Relaxed surfaces of Si3N3Sb (P63mc)

Miller indices refer to the conventional cell with roughly a = 7.1 Å, c = 4.7 Å. A slab's termination, or an adsorbate's site, needn't be the most stable one. Unless it was free, the lattice is the bulk crystal's, which may come from another functional.

A (10-10) slab (12 N, 4 Sb and 12 Si atoms), relaxed in r2SCAN:
28
Lattice="4.8054 0 0 0 7.1093 0 0 0 24.5414" pbc="T T F"
Sb 3.078 3.555 6.827
Si 0.008 0 7.532
N 3.073 0 7.598
Si 2.417 1.522 8.303
Si 2.417 5.587 8.303
N 0.665 1.388 8.405
N 0.665 5.721 8.405
N 3.067 1.361 9.955
Si 4.797 1.489 10.045
Si 4.797 5.62 10.045
N 3.067 5.748 9.955
N 0.661 0 10.743
Si 2.398 0 10.87
Sb 1.027 3.555 11.271
Sb 3.43 0 13.27
Si 4.8 3.555 13.671
N 3.064 3.555 13.799
Si 2.395 2.066 14.497
Si 2.395 5.044 14.497
N 0.664 2.193 14.586
N 0.664 4.916 14.586
N 3.067 2.166 16.136
N 3.067 4.943 16.136
Si 0.015 2.032 16.238
Si 0.015 5.077 16.238
N 0.67 3.555 16.943
Si 2.411 3.555 17.009
Sb 0.676 0 17.714

A (21-30) slab (30 N, 10 Sb and 30 Si atoms), relaxed in r2SCAN:
70
Lattice="4.8054 0 0 0 18.8095 0 0 0 26.8176" pbc="T T F"
Si 0.071 0.723 7.007
N 3.077 0.589 7.335
N 0.691 17.74 7.613
Sb 3.111 4.131 7.678
Si 2.34 17.962 7.786
Si 2.414 1.779 8.521
N 0.681 1.588 8.552
Si 0.052 17.082 9.149
N 3.096 17.263 9.143
Sb 0.627 14.541 9.335
Si 0.006 7.254 9.495
N 3.078 7.258 9.526
Si 2.424 5.583 9.707
N 0.669 5.667 9.849
N 3.089 1.044 10.017
Sb 3.04 10.914 9.992
Si 0.02 1.125 10.093
N 0.693 18.295 10.29
Si 2.419 18.282 10.489
N 0.669 8.306 10.732
Si 2.426 8.473 10.693
N 3.07 5.199 11.314
Si 4.798 5.035 11.379
Si 4.805 13.996 11.78
Sb 1.021 2.696 11.939
N 3.052 13.961 11.914
Si 2.401 12.311 12.094
N 3.073 7.767 12.197
N 0.65 12.394 12.212
Si 4.801 7.867 12.325
N 0.665 6.237 12.499
Si 2.4 6.18 12.627
Sb 3.465 17.446 12.698
N 0.657 14.97 13.119
Si 2.389 15.097 13.093
Si 4.792 11.774 13.725
N 3.06 11.901 13.698
Sb 1.062 9.425 14.12
Si 4.802 1.881 14.191
N 3.067 1.824 14.318
Si 2.398 0.194 14.493
N 0.67 0.294 14.621
N 3.053 14.477 14.606
Si 4.804 14.56 14.723
Sb 3.423 5.365 14.879
N 0.649 12.909 14.904
Si 2.402 12.874 15.037
Si 2.395 3.026 15.438
N 0.667 2.862 15.504
Si 0.023 18.397 16.125
N 3.072 18.565 16.086
Si 0.016 8.589 16.329
N 3.096 8.575 16.528
Si 2.423 6.937 16.725
N 0.686 7.017 16.801
Sb 0.637 15.957 16.826
N 3.072 2.394 16.968
Si 0.022 2.479 17.111
N 0.675 0.803 17.291
Si 2.409 0.807 17.323
Sb 3.03 12.33 17.482
N 0.694 9.608 17.675
Si 2.454 9.789 17.669
Si 0.011 6.282 18.296
N 3.084 6.473 18.265
Si 4.743 8.908 19.031
Sb 0.708 3.931 19.14
N 3.094 9.131 19.205
N 0.674 7.473 19.483
Si 2.473 7.339 19.811

A (11-20) slab (18 N, 6 Sb and 18 Si atoms), relaxed in r2SCAN:
42
Lattice="4.8054 0 0 0 12.3137 0 0 0 24.349" pbc="T T F"
Si 0.041 0.835 7.203
Si 2.443 11.479 7.203
N 3.095 0.809 7.301
N 0.692 11.504 7.301
Sb 3.051 4.316 8.37
Sb 0.648 7.998 8.37
N 0.685 1.602 8.661
Si 2.434 1.785 8.659
Si 0.031 10.529 8.659
N 3.088 10.711 8.661
N 3.089 0.786 9.984
N 0.686 11.528 9.984
Si 0.013 0.849 10.122
Si 2.416 11.464 10.122
Si 2.4 5.302 10.679
Si 4.802 7.012 10.679
N 0.648 5.355 10.805
N 3.05 6.958 10.805
Sb 1.039 2.066 12.175
Si 4.789 4.457 12.175
N 3.058 4.598 12.175
N 0.655 7.716 12.175
Si 2.387 7.857 12.175
Sb 3.442 10.248 12.175
N 0.648 5.355 13.544
N 3.05 6.958 13.544
Si 2.4 5.302 13.67
Si 4.802 7.012 13.67
Si 0.013 0.849 14.227
Si 2.416 11.464 14.227
N 3.089 0.786 14.365
N 0.686 11.528 14.365
N 0.685 1.602 15.688
Si 2.434 1.785 15.69
Si 0.031 10.529 15.69
N 3.088 10.711 15.688
Sb 3.051 4.316 15.979
Sb 0.648 7.998 15.979
N 3.095 0.809 17.048
N 0.692 11.504 17.048
Si 0.041 0.835 17.146
Si 2.443 11.479 17.146

A (10-10) slab (18 N, 6 Sb and 18 Si atoms), relaxed in r2SCAN with the first 14 atoms held:
42
Lattice="4.8054 0 0 0 7.1093 0 0 0 30.6983" pbc="T T F"
Sb 3.407 0 13.297
Si 4.78 3.555 13.64
N 3.045 3.555 13.779
Si 2.377 2.075 14.495
Si 2.377 5.035 14.495
N 0.642 2.195 14.564
N 0.642 4.915 14.564
N 3.045 2.195 16.134
N 3.045 4.915 16.134
Si 4.78 2.075 16.204
Si 4.78 5.035 16.204
N 0.642 3.555 16.92
Si 2.377 3.555 17.058
Sb 1.004 0 17.401
Sb 3.071 3.555 6.839
Si 0.001 0 7.54
N 3.066 0 7.607
Si 2.41 1.522 8.313
Si 2.41 5.588 8.313
N 0.657 1.387 8.412
N 0.657 5.722 8.412
N 3.059 1.36 9.966
N 3.059 5.75 9.966
Si 4.79 1.487 10.051
Si 4.79 5.623 10.051
N 0.654 0 10.752
Si 2.39 0 10.885
Sb 1.02 3.555 11.258
Sb 3.423 3.555 19.44
Si 4.792 0 19.813
N 3.057 0 19.946
Si 2.387 1.487 20.647
Si 2.387 5.623 20.647
N 0.657 1.36 20.732
N 0.657 5.75 20.732
N 3.06 1.387 22.287
N 3.06 5.722 22.287
Si 0.007 1.522 22.385
Si 0.007 5.588 22.385
N 0.663 0 23.091
Si 2.403 0 23.159
Sb 0.668 3.555 23.86
